Relaxed structures: P63/mmc Re(0001) on P42/mnm TaO2(100)

2 cells of Re(0001) on 1 of TaO2(100), with [11-20] along [001]; the film is strained by +3.8% and +3.7% in the plane and −2.4% along its normal. The learned potential PET-MAD placed the film on the substrate, for up to three pairs of terminations. DFT then relaxed up to 6 Å on each side of the interface, with the rest of the substrate held and the rest of the film rigid, and the same atoms of each slab alone.

The interface (O10Re12Ta5), relaxed in r2SCAN+rVV10:
27
Lattice="2.8534 0 0 0 4.948 0 0 0 38.4" pbc="T T F"
O 1.43 0.385 7.091
Ta 0.005 4.895 8.327
O 1.429 3.616 9.02
O 2.849 1.283 9.678
Ta 1.426 2.454 10.704
O 2.849 3.616 11.673
O 1.424 1.103 12.124
Ta 0 0 13.17
O 1.423 3.836 14.1
O 2.843 1.405 14.593
Ta 1.416 2.471 15.669
O 2.842 3.622 16.431
O 1.421 1.118 17.117
Ta 2.851 0.135 18.272
O 1.418 3.755 18.555
Re 2.771 1.366 20.597
Re 1.37 3.749 20.628
Re 1.354 2.154 22.706
Re 2.782 4.625 22.656
Re 2.774 1.365 24.948
Re 1.345 3.834 24.941
Re 1.35 2.179 27.045
Re 2.777 4.653 27.045
Re 2.777 1.356 29.268
Re 1.35 3.83 29.268
Re 1.347 2.18 31.294
Re 2.773 4.654 31.294

The strained slab of P63/mmc Re(0001) alone (Re12), relaxed in r2SCAN+rVV10:
12
Lattice="2.8534 0 0 0 4.948 0 0 0 24" pbc="T T F"
Re 2.654 1.451 6.68
Re 1.227 3.925 6.68
Re 1.228 2.271 8.698
Re 2.655 4.745 8.698
Re 2.655 1.459 10.973
Re 1.228 3.933 10.973
Re 1.228 2.268 13.063
Re 2.654 4.742 13.063
Re 2.654 1.445 15.286
Re 1.228 3.919 15.286
Re 1.224 2.268 17.312
Re 2.651 4.742 17.312
